Relaxed structures: Im-3m Nb(110) on Pnma LaScO3(100)

6 cells of Nb(110) on 1 of LaScO3(100), with [1-1-1] along [001]; the film is strained by +0.2% and −0.6% in the plane and +0.4% along its normal. The learned potential PET-MAD placed the film on the substrate, for up to three pairs of terminations. DFT then relaxed up to 6 Å on each side of the interface, with the rest of the substrate held and the rest of the film rigid, and the same atoms of each slab alone.

The interface (La14Nb30O42Sc14), relaxed in r2SCAN+rVV10:
100
Lattice="5.6724 0 0 0 8.0829 0 0 0 44.8" pbc="T T F"
O 3.719 0.116 7.297
O 3.719 3.926 7.294
O 0.506 2.023 7.927
La 2.951 6.065 8.013
Sc 5.505 0.099 8.234
Sc 5.503 3.946 8.233
La 2.805 2.026 8.325
O 5.271 6.064 8.312
O 1.635 4.442 9.33
O 1.635 7.681 9.331
O 4.559 0.4 9.948
O 4.556 3.637 9.947
O 2.276 2.022 10.847
La 0.1 6.063 10.774
Sc 2.808 0.011 11.037
Sc 2.808 4.032 11.037
O 3.377 6.063 11.168
La 5.62 2.022 11.348
O 1.157 4.469 12.234
O 1.157 7.655 12.234
O 3.993 0.427 12.766
O 3.993 3.614 12.766
La 2.774 6.062 13.693
O 0.564 2.021 13.759
Sc 0 0 13.947
Sc 0 4.041 13.947
O 5.108 6.062 14.134
La 2.898 2.021 14.2
O 1.679 4.469 15.127
O 1.679 7.655 15.127
O 4.516 0.427 15.659
O 4.516 3.614 15.659
La 0.062 6.062 16.586
O 2.272 2.021 16.652
Sc 2.836 0 16.84
Sc 2.836 4.041 16.84
O 3.4 6.062 17.028
La 5.61 2.021 17.093
O 1.157 4.469 18.02
O 1.157 7.655 18.02
O 3.993 0.427 18.552
O 3.993 3.614 18.552
O 0.564 2.021 19.545
La 2.774 6.062 19.479
Sc 0 0 19.733
Sc 0 4.041 19.733
O 5.108 6.062 19.921
La 2.898 2.021 19.987
O 1.679 4.469 20.913
O 1.679 7.655 20.913
O 4.514 0.422 21.428
O 4.515 3.627 21.426
La 0.078 6.052 22.371
O 2.335 2.021 22.494
Sc 2.854 4.072 22.618
Sc 2.853 8.056 22.608
O 3.411 6.063 22.725
La 5.631 2.034 22.834
O 1.193 4.486 23.83
O 1.186 7.627 23.834
O 3.982 0.284 24.349
O 4.02 3.754 24.344
O 0.46 2.013 25.126
La 2.818 6.076 25.243
La 2.757 2.045 25.512
Sc 5.661 8.046 25.516
Sc 0.017 4.061 25.573
O 5.18 6.049 25.85
O 1.873 4.256 26.687
O 1.655 7.869 26.82
Nb 4.795 6.043 28.122
Nb 2.1 6.015 28.278
Nb 3.102 0.576 28.372
Nb 0.26 0.677 28.391
Nb 1.056 3.298 28.429
Nb 3.967 3.317 28.384
Nb 0.161 4.688 30.613
Nb 3.018 4.697 30.627
Nb 1.108 7.365 30.62
Nb 3.951 7.37 30.615
Nb 2.053 1.969 30.696
Nb 4.892 1.992 30.688
Nb 0.161 0.649 32.933
Nb 2.997 0.649 32.933
Nb 1.106 3.343 32.933
Nb 3.943 3.343 32.933
Nb 2.052 6.037 32.933
Nb 4.888 6.037 32.933
Nb 2.053 1.997 35.285
Nb 4.889 1.997 35.285
Nb 0.162 4.691 35.285
Nb 2.998 4.691 35.285
Nb 1.107 7.386 35.285
Nb 3.943 7.386 35.285
Nb 0.162 0.65 37.517
Nb 2.998 0.65 37.517
Nb 1.108 3.344 37.517
Nb 3.944 3.344 37.517
Nb 2.053 6.038 37.517
Nb 4.889 6.038 37.517

The strained slab of Im-3m Nb(110) alone (Nb30), relaxed in r2SCAN+rVV10:
30
Lattice="5.6724 0 0 0 8.0829 0 0 0 22.4" pbc="T T F"
Nb 0.095 0.7 6.642
Nb 2.931 0.7 6.642
Nb 1.04 3.394 6.642
Nb 3.876 3.394 6.642
Nb 1.985 6.089 6.642
Nb 4.822 6.089 6.642
Nb 1.985 2.047 8.88
Nb 4.822 2.047 8.88
Nb 0.094 4.741 8.88
Nb 2.931 4.741 8.88
Nb 1.04 7.436 8.88
Nb 3.876 7.436 8.88
Nb 0.094 0.7 11.198
Nb 2.931 0.7 11.198
Nb 1.04 3.394 11.198
Nb 3.876 3.394 11.198
Nb 1.985 6.088 11.198
Nb 4.822 6.088 11.198
Nb 1.986 2.048 13.55
Nb 4.822 2.048 13.55
Nb 0.095 4.743 13.55
Nb 2.931 4.743 13.55
Nb 1.041 7.437 13.55
Nb 3.877 7.437 13.55
Nb 0.096 0.701 15.781
Nb 2.932 0.701 15.781
Nb 1.041 3.395 15.781
Nb 3.877 3.395 15.781
Nb 1.986 6.09 15.781
Nb 4.823 6.09 15.781
